Relaxed structures: AgGaP2S6

Sheets with different numbers of (001) layers were taken from layered AgGaP2S6, stacked as in the bulk. Indices refer to the conventional cell of the ordered crystal (C2). Each sheet stands free in vacuum, and its atoms and in-plane lattice relaxed.

AgGaP2S6 (C2), relaxed in rVV10 (our DFT code):
{"group": "C2", "cell": {"a": 6.142, "b": 10.642, "c": 6.807, "beta": 107.05}, "sites": [["Ag", "2a", 0, 0.9986, 0], ["Ga", "2a", 0, 0.6634, 0], ["P", "4c", 0.056, 0.3312, 0.1737], ["S", "4c", 0.2181, 0.5007, 0.2598], ["S", "4c", 0.2311, 0.678, 0.7438], ["S", "4c", 0.2415, 0.3146, 0.7456]]}

A sheet of AgGaP2S6 (C2), 1 layer, relaxed in HSE06+D3 (VASP):
10
Lattice="6.0507 0 0 -3.0254 5.2401 0 0 0 16.3812" pbc="T T F"
S 2.226 0.009 6.555
S 4.909 1.888 6.555
S 1.941 3.272 6.555
P 0 3.47 7.09
Ga 3.025 1.723 8.191
Ag 3.025 5.217 8.191
P 0 3.47 9.291
S 3.825 0.009 9.826
S 1.141 1.888 9.826
S 4.11 3.272 9.826

A sheet of AgGaP2S6 (C2), 1 layer, relaxed in rVV10 (our DFT code):
10
Lattice="6.1448 0 0 -3.0724 5.3215 0 0 0 16.3812" pbc="T T F"
S 2.241 0.008 6.518
S 4.997 1.901 6.518
S 1.98 3.341 6.518
P 0 3.524 7.062
Ga 3.072 1.75 8.191
Ag 3.072 5.298 8.191
P 0 3.524 9.319
S 3.904 0.008 9.863
S 1.148 1.901 9.863
S 4.165 3.341 9.863

A sheet of AgGaP2S6 (C2), 1 layer, relaxed in r2SCAN+D3(BJ) (our DFT code):
10
Lattice="6.0483 0 0 -3.0242 5.238 0 0 0 16.3812" pbc="T T F"
S 2.204 0.014 6.555
S 4.914 1.867 6.555
S 1.954 3.287 6.555
P 0 3.469 7.085
Ga 3.024 1.723 8.191
Ag 3.024 5.215 8.191
P 0 3.469 9.297
S 3.844 0.014 9.826
S 1.135 1.867 9.826
S 4.094 3.287 9.826

A sheet of AgGaP2S6 (C2), 2 layers, relaxed in HSE06+D3 (VASP):
20
Lattice="6.0447 0 0 -3.0223 5.2362 0 0 0 22.8873" pbc="T T F"
S 2.215 0.006 6.486
S 4.925 1.88 6.483
S 1.95 3.291 6.485
P 0.008 3.47 7.02
Ga 3.027 1.719 8.092
Ag 3.019 5.215 8.215
P 0.008 3.466 9.22
S 1.159 1.89 9.748
S 4.111 3.252 9.746
S 3.808 0.013 9.766
S 0.273 0.013 13.121
S 2.923 1.89 13.139
S -0.029 3.252 13.142
P -1.971 3.466 13.667
Ag 1.063 5.215 14.673
Ga 1.055 1.719 14.795
P -1.971 3.47 15.867
S 1.867 0.006 16.401
S -0.844 1.88 16.404
S 2.132 3.291 16.402

A sheet of AgGaP2S6 (C2), 2 layers, relaxed in rVV10 (our DFT code):
20
Lattice="6.1428 0 0 -3.0714 5.3214 0 0 0 22.8873" pbc="T T F"
S 2.235 0.009 6.517
S 5.013 1.901 6.509
S 1.989 3.364 6.516
P 0.008 3.529 7.058
Ga 3.073 1.746 8.161
Ag 3.061 5.302 8.252
P 0.006 3.52 9.318
S 1.159 1.894 9.848
S 4.161 3.325 9.844
S 3.888 0.007 9.881
S 0.26 0.007 13.006
S 2.989 1.894 13.039
S -0.013 3.325 13.044
P -2.001 3.52 13.569
Ag 1.087 5.302 14.635
Ga 1.075 1.746 14.726
P -2.003 3.529 15.829
S 1.913 0.009 16.37
S -0.866 1.901 16.378
S 2.159 3.364 16.372

A sheet of AgGaP2S6 (C2), 2 layers, relaxed in r2SCAN+D3(BJ) (our DFT code):
20
Lattice="6.0419 0 0 -3.021 5.2351 0 0 0 22.8873" pbc="T T F"
S 2.194 0.014 6.57
S 4.922 1.864 6.566
S 1.959 3.302 6.566
P 0.005 3.471 7.098
Ga 3.022 1.719 8.183
Ag 3.013 5.212 8.262
P 0.006 3.465 9.311
S 1.146 1.863 9.828
S 4.09 3.271 9.83
S 3.829 0.016 9.853
S 0.25 0.016 13.035
S 2.933 1.863 13.059
S -0.011 3.271 13.058
P -1.969 3.465 13.576
Ag 1.067 5.212 14.625
Ga 1.058 1.719 14.704
P -1.967 3.471 15.789
S 1.886 0.014 16.318
S -0.842 1.864 16.322
S 2.121 3.302 16.321
